Relaxed structures from a DFT study of interstitial C at the Σ11 (113)[1-10] symmetric tilt grain boundary in L12 Al3Sc

They can include metastable forms and reference structures, such as a clean host or a free molecule. Learned potentials proposed many of the starting structures, and made any amorphous part.

A periodic cell (Al132CSc44), relaxed in r2SCAN with the first 24 atoms held:
177
Lattice="11.5587 0 0 -2.8897 9.5839 0 0 0 27.6791" pbc="T T T"
Al 4.335 4.705 0
Al 10.114 4.705 0
Sc 1.445 4.833 0
Sc 7.224 4.833 0
Al 0.033 9.565 0
Al 2.856 9.565 0
Al 5.812 9.565 0
Al 8.636 9.565 0
Al -0.01 2.573 1.354
Al 2.9 2.573 1.354
Al 5.769 2.573 1.354
Al 8.679 2.573 1.354
Al 1.445 7.404 1.386
Al 7.224 7.404 1.386
Sc -1.445 7.397 1.471
Sc 4.335 7.397 1.471
Sc -1.445 7.397 26.208
Sc 4.335 7.397 26.208
Al -0.01 2.573 26.325
Al 2.9 2.573 26.325
Al 5.769 2.573 26.325
Al 8.679 2.573 26.325
Al 1.445 7.404 26.293
Al 7.224 7.404 26.293
Al 0.008 5.192 2.548
Al 2.883 5.193 2.548
Al 5.788 5.192 2.548
Al 8.663 5.192 2.547
Sc 4.335 0.416 2.613
Sc 10.113 0.416 2.612
Al 1.446 0.47 2.555
Al 7.224 0.469 2.554
Sc 1.446 3.054 3.83
Al 4.337 3.054 3.803
Sc 7.225 3.055 3.829
Al 10.113 3.055 3.802
Al 0.004 7.853 3.848
Al 2.888 7.854 3.849
Al 5.781 7.855 3.847
Al 8.668 7.854 3.847
Sc -1.449 5.667 5.026
Al 1.446 5.676 5.036
Sc 4.341 5.668 5.024
Al 7.225 5.675 5.04
Al 0.002 0.884 5.059
Al 2.888 0.884 5.061
Al 5.783 0.888 5.065
Al 8.666 0.887 5.064
Al -0.005 3.504 6.293
Al 2.897 3.504 6.293
Al 5.78 3.506 6.298
Al 8.671 3.505 6.298
Al -1.447 8.285 6.3
Sc 1.447 8.289 6.309
Al 4.34 8.291 6.303
Sc 7.225 8.294 6.297
Sc 1.441 1.324 7.521
Al 4.333 1.337 7.521
Sc 7.231 1.335 7.535
Al 10.117 1.332 7.523
Al -0.015 6.107 7.49
Al 2.909 6.111 7.491
Al 5.781 6.109 7.52
Al 8.668 6.107 7.519
Al 1.445 3.927 8.748
Al -0.011 8.755 8.741
Al 2.904 8.76 8.743
Al 7.228 3.942 8.787
Sc 4.323 3.954 8.797
Sc 10.129 3.952 8.797
Al 5.789 8.737 8.761
Al 8.663 8.731 8.759
Sc 1.445 6.598 9.923
Al 0.023 1.755 9.987
Al 2.867 1.767 9.986
Al 5.775 1.783 9.99
Al 8.683 1.772 9.993
Al -1.475 6.56 9.984
Al 4.368 6.569 9.984
Sc 7.226 6.552 9.996
Sc -1.433 9.163 11.208
Al 1.443 9.2 11.244
Sc 4.324 9.187 11.21
Al 0.021 4.413 11.295
Al 2.875 4.422 11.293
Al 5.785 4.432 11.289
Al 8.67 4.42 11.292
Al 7.228 9.127 11.283
C 1.447 5.725 11.938
Sc 4.326 2.236 12.38
Sc 10.134 2.204 12.379
Al 1.45 2.145 12.469
Al 7.231 2.192 12.455
Al -0.022 7.011 12.514
Al 2.911 7.021 12.513
Al 5.77 6.997 12.475
Al 8.679 6.986 12.478
Al 2.867 0.003 13.843
Al 5.801 0.018 13.84
Al 8.618 0.007 13.828
Sc 7.222 4.753 13.846
Al -2.843 9.579 13.834
Sc 1.447 4.723 13.907
Al 4.358 4.876 13.879
Al 10.089 4.867 13.882
Al 7.215 2.175 15.23
Al -0.018 6.99 15.227
Al 2.903 6.996 15.226
Al 5.766 7.003 15.194
Al 8.678 6.996 15.196
Al 1.437 2.144 15.263
Sc 4.322 2.169 15.32
Sc 10.109 2.168 15.316
Al -0.003 4.367 16.438
Al 2.887 4.371 16.441
Al 5.784 4.382 16.405
Al 8.656 4.382 16.406
Al 1.442 9.103 16.415
Al 7.221 9.105 16.404
Sc -1.448 9.151 16.469
Sc 4.332 9.165 16.46
Al -0.003 1.725 17.705
Al 2.886 1.725 17.71
Al 5.776 1.73 17.701
Al 8.662 1.729 17.698
Al -1.45 6.52 17.668
Sc 1.442 6.522 17.692
Al 4.334 6.525 17.664
Sc 7.222 6.527 17.68
Al 1.442 3.905 18.908
Sc 4.337 3.913 18.902
Al 7.221 3.911 18.901
Sc 10.106 3.91 18.901
Al 0 8.699 18.922
Al 2.885 8.702 18.919
Al 5.779 8.701 18.916
Al 8.661 8.699 18.919
Sc 1.442 1.296 20.156
Al 4.332 1.302 20.165
Sc 7.222 1.298 20.153
Al 10.111 1.302 20.163
Al -0.005 6.083 20.156
Al 2.89 6.084 20.156
Al 5.777 6.087 20.154
Al 8.665 6.085 20.154
Al -0.004 3.482 21.385
Al 2.889 3.482 21.386
Al 5.777 3.483 21.384
Al 8.667 3.483 21.384
Al -1.448 8.263 21.375
Sc 1.443 8.269 21.383
Al 4.333 8.264 21.372
Sc 7.221 8.271 21.382
Al 0.001 0.867 22.618
Al 2.886 0.867 22.619
Al 5.781 0.868 22.618
Al 8.665 0.868 22.617
Sc -1.447 5.653 22.646
Al 1.443 5.657 22.637
Sc 4.333 5.653 22.646
Al 7.223 5.659 22.636
Sc 1.444 3.043 23.85
Sc 7.223 3.043 23.848
Al 0.001 7.839 23.831
Al 2.886 7.839 23.831
Al 5.781 7.84 23.83
Al 8.665 7.839 23.831
Al 4.333 3.043 23.874
Al 10.112 3.044 23.875
Sc 4.334 0.408 25.067
Sc 10.113 0.409 25.067
Al 1.444 0.464 25.126
Al 7.223 0.465 25.125
Al 0.007 5.186 25.13
Al 2.88 5.188 25.129
Al 5.787 5.187 25.128
Al 8.659 5.188 25.13

A periodic cell (Al132CSc44), relaxed in r2SCAN with the first 24 atoms held:
177
Lattice="11.5587 0 0 -2.8897 9.5839 0 0 0 27.6791" pbc="T T T"
Al 4.335 4.705 0
Al 10.114 4.705 0
Sc 1.445 4.833 0
Sc 7.224 4.833 0
Al 0.033 9.565 0
Al 2.856 9.565 0
Al 5.812 9.565 0
Al 8.636 9.565 0
Al -0.01 2.573 1.354
Al 2.9 2.573 1.354
Al 5.769 2.573 1.354
Al 8.679 2.573 1.354
Al 1.445 7.404 1.386
Al 7.224 7.404 1.386
Sc -1.445 7.397 1.471
Sc 4.335 7.397 1.471
Sc -1.445 7.397 26.208
Sc 4.335 7.397 26.208
Al -0.01 2.573 26.325
Al 2.9 2.573 26.325
Al 5.769 2.573 26.325
Al 8.679 2.573 26.325
Al 1.445 7.404 26.293
Al 7.224 7.404 26.293
Al 2.882 5.189 2.55
Al 5.788 5.189 2.549
Sc 4.333 0.411 2.611
Sc 10.113 0.412 2.613
Al 1.444 0.466 2.554
Al 7.223 0.466 2.555
Al 0.008 5.19 2.55
Al 8.661 5.191 2.55
Sc 1.444 3.049 3.831
Al 4.334 3.05 3.803
Sc 7.224 3.049 3.832
Al 10.112 3.05 3.805
Al 0.003 7.845 3.848
Al 5.782 7.844 3.847
Al 8.665 7.844 3.848
Al 2.887 7.846 3.85
Sc -1.443 5.662 5.034
Al 1.446 5.669 5.044
Sc 4.338 5.66 5.033
Al 7.227 5.666 5.043
Al 0 0.876 5.061
Al 2.886 0.875 5.059
Al 5.781 0.876 5.061
Al 8.663 0.875 5.062
Al -0.002 3.496 6.298
Al 2.891 3.495 6.293
Al 5.782 3.496 6.297
Al 8.674 3.492 6.298
Al -1.447 8.273 6.305
Sc 1.443 8.285 6.302
Al 4.333 8.275 6.306
Sc 7.222 8.279 6.296
Sc 1.443 1.309 7.521
Al 4.332 1.319 7.512
Sc 7.22 1.31 7.526
Al 10.109 1.316 7.512
Al -0.003 6.096 7.527
Al 2.89 6.102 7.521
Al 5.778 6.101 7.528
Al 8.67 6.093 7.527
Al 1.446 3.93 8.769
Sc 4.34 3.933 8.777
Al 7.227 3.925 8.783
Sc 10.118 3.925 8.799
Al 0.001 8.722 8.761
Al 2.886 8.722 8.762
Al 5.788 8.722 8.763
Al 8.666 8.705 8.754
Al -0.023 1.718 9.948
Al 2.873 1.749 9.96
Al 5.779 1.747 9.976
Al 8.655 1.751 9.982
Al -1.446 6.536 10.015
Sc 7.228 6.543 10.002
Sc 1.439 6.567 9.991
Al 4.334 6.551 10.013
Al 2.892 4.447 11.214
Sc -1.457 9.15 11.2
Sc 4.33 9.183 11.214
Al 0.03 4.397 11.288
Al 5.797 4.414 11.275
Al 8.669 4.399 11.282
Al 1.431 9.137 11.311
Al 7.219 9.121 11.27
Al 1.399 2.174 12.35
Sc 4.296 2.239 12.353
Al 7.219 2.188 12.449
Sc 10.101 2.182 12.357
Al -0.005 6.982 12.482
Al 2.897 7.019 12.482
Al 5.781 7.035 12.483
Al 8.688 7.006 12.49
Al 0.01 0.008 13.839
Al 5.824 0.015 13.839
Al 8.626 0.02 13.837
Al 2.823 0.104 13.838
C 2.704 2.304 13.839
Sc 1.535 4.656 13.837
Sc 7.239 4.757 13.839
Al -1.412 4.859 13.836
Al 4.386 4.979 13.838
Al 7.215 2.187 15.224
Al -0.005 6.982 15.194
Al 2.896 7.018 15.195
Al 5.779 7.034 15.193
Al 8.686 7.008 15.187
Al 1.396 2.175 15.325
Sc 4.292 2.238 15.325
Sc 10.097 2.183 15.319
Al 0.03 4.397 16.388
Al 5.796 4.414 16.401
Al 8.668 4.4 16.395
Al 1.43 9.136 16.365
Al 7.218 9.121 16.406
Al 2.891 4.447 16.464
Sc -1.458 9.151 16.477
Sc 4.328 9.184 16.463
Al -0.024 1.719 17.728
Al 2.871 1.749 17.718
Al 5.779 1.747 17.701
Al 8.653 1.751 17.696
Al -1.446 6.537 17.661
Sc 7.228 6.543 17.676
Sc 1.439 6.566 17.686
Al 4.333 6.551 17.664
Al 1.445 3.931 18.907
Sc 4.341 3.933 18.901
Al 7.226 3.927 18.895
Sc 10.117 3.925 18.878
Al -0.002 8.721 18.916
Al 2.885 8.722 18.916
Al 5.786 8.721 18.914
Al 8.665 8.705 18.924
Al -0.004 6.097 20.15
Al 5.778 6.101 20.149
Sc 1.442 1.31 20.157
Al 4.332 1.319 20.167
Sc 7.22 1.311 20.152
Al 10.108 1.317 20.166
Al 2.89 6.101 20.156
Al 8.669 6.093 20.151
Al -0.002 3.497 21.38
Al 2.89 3.496 21.385
Al 5.781 3.497 21.381
Al 8.673 3.493 21.38
Al -1.448 8.273 21.372
Sc 1.442 8.284 21.376
Al 4.332 8.274 21.371
Sc 7.221 8.279 21.382
Al 0 0.876 22.617
Al 2.886 0.875 22.62
Al 5.781 0.875 22.617
Al 8.663 0.875 22.617
Sc -1.444 5.662 22.645
Al 1.445 5.669 22.635
Sc 4.336 5.66 22.645
Al 7.226 5.666 22.635
Sc 1.444 3.05 23.848
Sc 7.224 3.049 23.847
Al 0.002 7.845 23.83
Al 2.888 7.845 23.828
Al 5.781 7.845 23.83
Al 8.666 7.844 23.831
Al 4.333 3.048 23.875
Al 10.112 3.05 23.874
Sc 4.334 0.411 25.067
Sc 10.113 0.412 25.065
Al 1.445 0.467 25.127
Al 7.223 0.467 25.125
Al 0.008 5.189 25.128
Al 2.88 5.19 25.129
Al 5.787 5.189 25.129
Al 8.66 5.19 25.128

A periodic cell (Al132CSc44), relaxed in r2SCAN with the first 24 atoms held:
177
Lattice="11.5587 0 0 -2.8897 9.5839 0 0 0 27.6791" pbc="T T T"
Al 4.335 4.705 0
Al 10.114 4.705 0
Sc 1.445 4.833 0
Sc 7.224 4.833 0
Al 0.033 9.565 0
Al 2.856 9.565 0
Al 5.812 9.565 0
Al 8.636 9.565 0
Al -0.01 2.573 1.354
Al 2.9 2.573 1.354
Al 5.769 2.573 1.354
Al 8.679 2.573 1.354
Al 1.445 7.404 1.386
Al 7.224 7.404 1.386
Sc -1.445 7.397 1.471
Sc 4.335 7.397 1.471
Sc -1.445 7.397 26.208
Sc 4.335 7.397 26.208
Al -0.01 2.573 26.325
Al 2.9 2.573 26.325
Al 5.769 2.573 26.325
Al 8.679 2.573 26.325
Al 1.445 7.404 26.293
Al 7.224 7.404 26.293
Sc 4.346 0.408 2.614
Sc 10.125 0.409 2.613
Al 1.456 0.463 2.557
Al 7.235 0.463 2.556
Al 0.018 5.187 2.551
Al 2.893 5.186 2.551
Al 5.797 5.187 2.551
Al 8.67 5.187 2.551
Sc 1.461 3.042 3.83
Al 4.351 3.044 3.807
Sc 7.241 3.043 3.832
Al 10.13 3.046 3.806
Al 0.019 7.838 3.85
Al 5.798 7.837 3.849
Al 2.903 7.835 3.853
Al 8.681 7.839 3.851
Sc -1.422 5.655 5.037
Al 1.467 5.654 5.048
Sc 4.357 5.65 5.042
Al 7.248 5.659 5.049
Al 0.024 0.868 5.063
Al 2.911 0.864 5.064
Al 5.805 0.864 5.061
Al 8.691 0.867 5.062
Al 0.03 3.485 6.299
Al 2.921 3.479 6.298
Al 5.81 3.483 6.299
Al 8.704 3.485 6.298
Al -1.415 8.262 6.309
Sc 1.477 8.262 6.304
Al 4.367 8.258 6.31
Sc 7.253 8.271 6.301
Sc 1.481 1.296 7.525
Al 4.375 1.297 7.512
Sc 7.27 1.294 7.515
Al 10.154 1.305 7.525
Al 0.031 6.082 7.535
Al 2.929 6.071 7.545
Al 5.812 6.085 7.538
Al 8.706 6.091 7.533
Al 1.483 3.895 8.789
Sc 4.376 3.903 8.8
Al 7.273 3.918 8.775
Sc 10.159 3.919 8.796
Al 0.04 8.69 8.766
Al 2.933 8.685 8.761
Al 5.824 8.706 8.765
Al 8.704 8.709 8.769
Al 2.93 1.712 9.948
Al 5.873 1.721 9.919
Al 0.062 1.748 9.972
Al 8.728 1.741 9.985
Al -1.402 6.533 10.03
Sc 1.493 6.501 10.014
Al 4.386 6.52 10.049
Sc 7.263 6.542 10.008
Al 1.488 9.059 11.235
Sc -1.401 9.187 11.229
Sc 4.374 9.179 11.221
Al 0.057 4.393 11.277
Al 2.968 4.357 11.335
Al 5.861 4.39 11.263
Al 8.714 4.403 11.29
Al 7.27 9.138 11.282
Sc 4.484 2.091 12.274
Sc 10.229 2.212 12.372
Al 1.579 2.161 12.533
Al 7.345 2.192 12.461
Al 0.01 7.006 12.483
Al 2.931 7.019 12.489
Al 5.784 7.016 12.484
Al 8.705 7.023 12.487
C 3.048 3.409 13.202
Al 8.642 0.044 13.836
Sc 7.205 4.788 13.835
Al -1.474 4.909 13.844
Al 4.304 4.885 13.837
Al -0.005 9.498 13.832
Al 5.831 0.009 13.853
Al 0.046 0.055 13.855
Sc 1.421 4.779 13.906
Al 7.101 2.199 15.212
Sc 4.149 2.254 15.21
Al -0.05 7.025 15.207
Al 2.867 7.034 15.204
Al 5.752 7.044 15.186
Al 8.654 7.04 15.199
Sc 10.011 2.226 15.312
Al 1.289 2.233 15.364
Al -0.071 4.431 16.43
Al 5.692 4.407 16.361
Al 8.591 4.419 16.403
Al 7.189 9.144 16.399
Al 1.412 9.164 16.39
Al 2.811 4.433 16.477
Sc -1.468 9.203 16.467
Sc 4.306 9.19 16.456
Al -0.068 1.758 17.716
Al 2.841 1.774 17.707
Al 5.713 1.773 17.654
Al 8.606 1.766 17.695
Al -1.495 6.566 17.667
Sc 1.398 6.576 17.689
Al 4.289 6.56 17.666
Sc 7.175 6.551 17.668
Al 1.396 3.943 18.906
Sc 4.293 3.949 18.906
Al 7.173 3.938 18.889
Sc 10.056 3.946 18.893
Al -0.036 8.738 18.912
Al 2.849 8.739 18.908
Al 5.745 8.729 18.909
Al 8.624 8.732 18.911
Sc 7.184 1.327 20.14
Al 5.744 6.113 20.148
Al 8.63 6.113 20.149
Sc 1.408 1.325 20.156
Al 4.296 1.334 20.152
Al 10.072 1.333 20.165
Al -0.039 6.113 20.153
Al 2.855 6.116 20.156
Al -0.036 3.505 21.384
Al 2.858 3.507 21.385
Al 5.748 3.505 21.38
Al 8.635 3.507 21.38
Al -1.476 8.287 21.372
Sc 1.416 8.298 21.375
Al 4.306 8.288 21.367
Sc 7.194 8.294 21.377
Al -0.021 0.884 22.617
Al 2.864 0.886 22.616
Al 5.761 0.885 22.613
Al 8.642 0.886 22.613
Sc -1.47 5.671 22.645
Al 1.421 5.679 22.635
Sc 4.311 5.671 22.644
Al 7.201 5.676 22.634
Sc 1.428 3.056 23.848
Sc 7.207 3.055 23.846
Al -0.013 7.853 23.828
Al 2.872 7.852 23.829
Al 5.765 7.853 23.827
Al 8.651 7.852 23.83
Al 4.318 3.055 23.874
Al 10.097 3.055 23.872
Sc 4.324 0.416 25.065
Sc 10.102 0.415 25.065
Al 1.435 0.469 25.124
Al 7.213 0.469 25.122
Al -0.002 5.193 25.127
Al 2.871 5.195 25.129
Al 5.778 5.191 25.128
Al 8.65 5.194 25.129

A periodic cell (Al132CSc44), relaxed in r2SCAN with the first 24 atoms held:
177
Lattice="11.5587 0 0 -2.8897 9.5839 0 0 0 27.6791" pbc="T T T"
Al 4.335 4.705 0
Al 10.114 4.705 0
Sc 1.445 4.833 0
Sc 7.224 4.833 0
Al 0.033 9.565 0
Al 2.856 9.565 0
Al 5.812 9.565 0
Al 8.636 9.565 0
Al -0.01 2.573 1.354
Al 2.9 2.573 1.354
Al 5.769 2.573 1.354
Al 8.679 2.573 1.354
Al 1.445 7.404 1.386
Al 7.224 7.404 1.386
Sc -1.445 7.397 1.471
Sc 4.335 7.397 1.471
Sc -1.445 7.397 26.208
Sc 4.335 7.397 26.208
Al -0.01 2.573 26.325
Al 2.9 2.573 26.325
Al 5.769 2.573 26.325
Al 8.679 2.573 26.325
Al 1.445 7.404 26.293
Al 7.224 7.404 26.293
Al 2.882 5.19 2.549
Al 5.788 5.189 2.549
Sc 4.333 0.412 2.612
Sc 10.113 0.412 2.614
Al 1.444 0.466 2.557
Al 7.224 0.466 2.556
Al 0.007 5.19 2.551
Al 8.661 5.191 2.551
Sc 1.444 3.05 3.83
Al 4.335 3.049 3.803
Sc 7.225 3.048 3.833
Al 10.113 3.051 3.807
Al 0.001 7.846 3.849
Al 2.887 7.845 3.85
Al 5.782 7.844 3.849
Al 8.665 7.846 3.85
Sc -1.445 5.664 5.035
Al 1.444 5.668 5.043
Sc 4.338 5.659 5.033
Al 7.227 5.666 5.046
Al 0 0.877 5.064
Al 2.885 0.876 5.061
Al 5.782 0.875 5.062
Al 8.666 0.876 5.065
Al -0.004 3.495 6.298
Al 2.892 3.493 6.29
Al 5.783 3.493 6.295
Al 8.673 3.494 6.302
Al -1.448 8.274 6.308
Sc 1.442 8.283 6.3
Al 4.335 8.273 6.307
Sc 7.222 8.281 6.301
Sc 1.446 1.31 7.529
Al 4.335 1.315 7.513
Sc 7.226 1.306 7.527
Al 10.114 1.316 7.522
Al -0.007 6.099 7.526
Al 2.891 6.098 7.518
Al 5.779 6.097 7.53
Al 8.666 6.097 7.534
Al 1.443 3.932 8.758
Sc 4.342 3.924 8.768
Al 7.225 3.921 8.784
Sc 10.114 3.928 8.802
Al -0.001 8.719 8.762
Al 2.89 8.71 8.76
Al 5.788 8.715 8.769
Al 8.663 8.711 8.769
Al -0.006 1.739 9.964
Al 5.792 1.736 9.969
Al 8.665 1.744 9.99
Al 2.88 1.76 9.97
Al -1.456 6.547 10.02
Al 4.33 6.54 10.006
Sc 7.21 6.534 10.016
Sc 1.434 6.552 9.987
Al 2.887 4.423 11.199
Sc -1.439 9.191 11.219
Sc 4.334 9.163 11.225
Al 0.022 4.398 11.266
Al 5.754 4.385 11.289
Al 8.652 4.399 11.29
Al 1.449 9.106 11.267
Al 7.226 9.127 11.291
Sc 4.331 2.148 12.35
Al 1.482 2.229 12.414
Sc 10.133 2.208 12.363
Al 7.229 2.178 12.45
Al -0.035 6.997 12.469
Al 2.89 6.984 12.482
Al 5.753 7.01 12.497
Al 8.673 7.026 12.487
Al 5.837 0.001 13.839
Al 8.645 0.036 13.838
Al 0.064 0.075 13.839
C 2.821 2.985 13.839
Al 4.219 4.744 13.838
Sc 1.391 4.774 13.837
Sc 7.174 4.766 13.839
Al 10.077 4.894 13.837
Al -0.02 9.464 13.838
Al 7.226 2.178 15.224
Al -0.035 6.998 15.207
Al 2.89 6.985 15.195
Al 5.753 7.011 15.179
Al 8.672 7.027 15.191
Sc 4.328 2.15 15.328
Al 1.477 2.231 15.26
Sc 10.13 2.209 15.314
Al 0.023 4.398 16.41
Al 5.755 4.385 16.387
Al 8.65 4.4 16.387
Al 1.448 9.106 16.409
Al 7.226 9.127 16.385
Al 2.887 4.426 16.478
Sc -1.439 9.192 16.458
Sc 4.333 9.164 16.453
Al -0.007 1.74 17.712
Al 5.791 1.736 17.708
Al 8.663 1.744 17.688
Al 2.879 1.76 17.709
Al -1.456 6.549 17.657
Al 4.329 6.54 17.672
Sc 7.21 6.534 17.661
Sc 1.434 6.553 17.691
Al 1.443 3.933 18.919
Sc 4.342 3.925 18.909
Al 7.225 3.921 18.893
Sc 10.114 3.928 18.875
Al -0.003 8.719 18.915
Al 2.889 8.71 18.918
Al 5.786 8.714 18.908
Al 8.662 8.71 18.909
Sc 1.446 1.311 20.149
Al 5.778 6.096 20.147
Al 8.665 6.096 20.144
Al 4.336 1.315 20.165
Sc 7.227 1.307 20.15
Al 10.114 1.316 20.156
Al -0.008 6.099 20.151
Al 2.891 6.098 20.159
Al -0.004 3.496 21.38
Al 2.891 3.494 21.388
Al 5.783 3.494 21.383
Al 8.673 3.494 21.377
Al -1.449 8.274 21.369
Sc 1.441 8.282 21.378
Al 4.334 8.272 21.37
Sc 7.221 8.28 21.376
Al 0.001 0.876 22.613
Al 2.885 0.876 22.618
Al 5.783 0.875 22.616
Al 8.667 0.876 22.614
Sc -1.446 5.663 22.643
Al 1.444 5.668 22.636
Sc 4.337 5.659 22.646
Al 7.226 5.665 22.632
Sc 1.444 3.05 23.849
Sc 7.225 3.048 23.846
Al 0.001 7.846 23.829
Al 2.887 7.843 23.829
Al 5.782 7.845 23.829
Al 8.665 7.845 23.829
Al 4.334 3.048 23.875
Al 10.113 3.05 23.873
Sc 4.334 0.411 25.066
Sc 10.114 0.412 25.064
Al 1.444 0.466 25.123
Al 7.224 0.467 25.124
Al 0.008 5.19 25.127
Al 2.881 5.191 25.13
Al 5.788 5.189 25.129
Al 8.659 5.191 25.128

A periodic cell (Al132CSc44), relaxed in r2SCAN with the first 24 atoms held:
177
Lattice="11.5587 0 0 -2.8897 9.5839 0 0 0 27.6791" pbc="T T T"
Al 4.335 4.705 0
Al 10.114 4.705 0
Sc 1.445 4.833 0
Sc 7.224 4.833 0
Al 0.033 9.565 0
Al 2.856 9.565 0
Al 5.812 9.565 0
Al 8.636 9.565 0
Al -0.01 2.573 1.354
Al 2.9 2.573 1.354
Al 5.769 2.573 1.354
Al 8.679 2.573 1.354
Al 1.445 7.404 1.386
Al 7.224 7.404 1.386
Sc -1.445 7.397 1.471
Sc 4.335 7.397 1.471
Sc -1.445 7.397 26.208
Sc 4.335 7.397 26.208
Al -0.01 2.573 26.325
Al 2.9 2.573 26.325
Al 5.769 2.573 26.325
Al 8.679 2.573 26.325
Al 1.445 7.404 26.293
Al 7.224 7.404 26.293
Sc 4.333 0.412 2.614
Sc 10.113 0.412 2.613
Al 1.445 0.466 2.559
Al 7.224 0.466 2.556
Al 0.009 5.189 2.554
Al 2.883 5.19 2.555
Al 5.786 5.188 2.552
Al 8.662 5.189 2.55
Sc 1.448 3.049 3.841
Al 4.337 3.049 3.811
Sc 7.225 3.049 3.832
Al 10.116 3.05 3.807
Al 0.003 7.844 3.849
Al 5.779 7.845 3.849
Al 8.666 7.846 3.848
Al 2.886 7.844 3.85
Sc -1.445 5.661 5.036
Sc 4.332 5.659 5.043
Al 7.222 5.666 5.046
Al 0.004 0.875 5.065
Al 2.887 0.875 5.071
Al 5.782 0.878 5.064
Al 8.664 0.876 5.061
Al 1.444 5.668 5.051
Al 0.003 3.492 6.303
Al 2.894 3.49 6.325
Al 5.777 3.494 6.306
Al 8.671 3.494 6.295
Al -1.448 8.274 6.302
Sc 1.446 8.284 6.301
Al 4.332 8.275 6.31
Sc 7.218 8.282 6.292
Sc 1.447 1.303 7.547
Al 4.342 1.311 7.541
Sc 7.227 1.314 7.528
Al 10.114 1.316 7.512
Al 0 6.094 7.529
Al 2.888 6.104 7.539
Al 5.773 6.105 7.531
Al 8.668 6.097 7.523
Al -0.007 8.701 8.743
Al 8.64 8.706 8.736
Al 1.441 3.929 8.815
Sc 4.338 3.94 8.818
Al 7.228 3.934 8.781
Sc 10.116 3.921 8.782
Al 2.872 8.742 8.765
Al 5.774 8.721 8.763
Al -0.014 1.745 9.963
Al 2.9 1.745 10.012
Al 8.675 1.747 9.987
Al 5.816 1.767 9.975
Al -1.454 6.505 10.003
Sc 1.431 6.57 10.008
Al 4.323 6.569 10.03
Sc 7.225 6.558 9.997
Sc -1.523 9.11 11.2
Sc 4.315 9.194 11.227
Al 0.029 4.398 11.256
Al 8.679 4.397 11.28
Al 2.893 4.454 11.287
Al 5.828 4.45 11.269
Al 1.431 9.148 11.308
Al 7.18 9.119 11.277
C 2.905 0.89 11.884
Sc 10.169 2.18 12.357
Sc 4.454 2.288 12.412
Al 1.479 2.193 12.468
Al 7.317 2.188 12.464
Al -0.03 6.97 12.487
Al 2.87 7.045 12.513
Al 5.756 7.028 12.489
Al 8.652 6.979 12.497
Al 2.894 0.026 13.82
Al 8.634 0.024 13.841
Sc 1.457 4.746 13.84
Sc 7.216 4.748 13.846
Al -1.44 4.866 13.83
Al 5.838 0.021 13.886
Al 4.34 4.918 13.88
Al 8.645 9.561 13.861
Al 1.434 2.193 15.221
Al 7.201 2.19 15.237
Al -0.002 7.006 15.181
Al 2.909 7.015 15.207
Al 5.771 7.019 15.201
Al 8.677 7.006 15.198
Sc 10.08 2.201 15.308
Sc 4.325 2.198 15.352
Al 0.004 4.4 16.387
Al 2.878 4.409 16.405
Al 5.784 4.405 16.408
Al 8.652 4.4 16.398
Al 1.452 9.129 16.42
Al 7.224 9.124 16.399
Sc -1.433 9.178 16.432
Sc 4.336 9.182 16.47
Al -1.448 6.542 17.649
Al -0.001 1.74 17.682
Al 2.885 1.74 17.705
Al 5.782 1.747 17.71
Al 8.664 1.746 17.698
Sc 1.44 6.544 17.677
Al 4.333 6.544 17.661
Sc 7.222 6.542 17.68
Al 1.443 3.925 18.889
Sc 4.331 3.93 18.888
Al 7.222 3.926 18.899
Sc 10.114 3.927 18.877
Al -0.002 8.713 18.909
Al 2.883 8.716 18.917
Al 5.781 8.715 18.914
Al 8.665 8.717 18.901
Sc 1.443 1.31 20.142
Al -0.003 6.097 20.144
Al 2.89 6.1 20.147
Al 5.777 6.097 20.149
Al 8.67 6.097 20.145
Al 4.333 1.316 20.161
Sc 7.224 1.311 20.151
Al 10.113 1.317 20.154
Al -0.003 3.493 21.373
Al 2.89 3.493 21.377
Al 5.777 3.494 21.379
Al 8.67 3.495 21.376
Al -1.446 8.274 21.365
Sc 1.442 8.28 21.378
Al 4.333 8.275 21.371
Sc 7.225 8.281 21.374
Al 0.003 0.876 22.611
Al 2.886 0.876 22.613
Al 5.782 0.876 22.614
Al 8.667 0.877 22.613
Sc -1.446 5.662 22.637
Al 1.444 5.667 22.631
Sc 4.333 5.662 22.641
Al 7.224 5.667 22.631
Sc 1.444 3.048 23.844
Sc 7.224 3.049 23.846
Al 0.001 7.845 23.827
Al 2.887 7.844 23.829
Al 5.782 7.846 23.827
Al 8.666 7.844 23.827
Al 4.334 3.049 23.871
Al 10.113 3.05 23.87
Sc 4.334 0.411 25.065
Sc 10.114 0.412 25.064
Al 1.445 0.466 25.122
Al 7.224 0.467 25.124
Al 0.008 5.189 25.125
Al 2.88 5.191 25.127
Al 5.788 5.189 25.126
Al 8.66 5.191 25.126
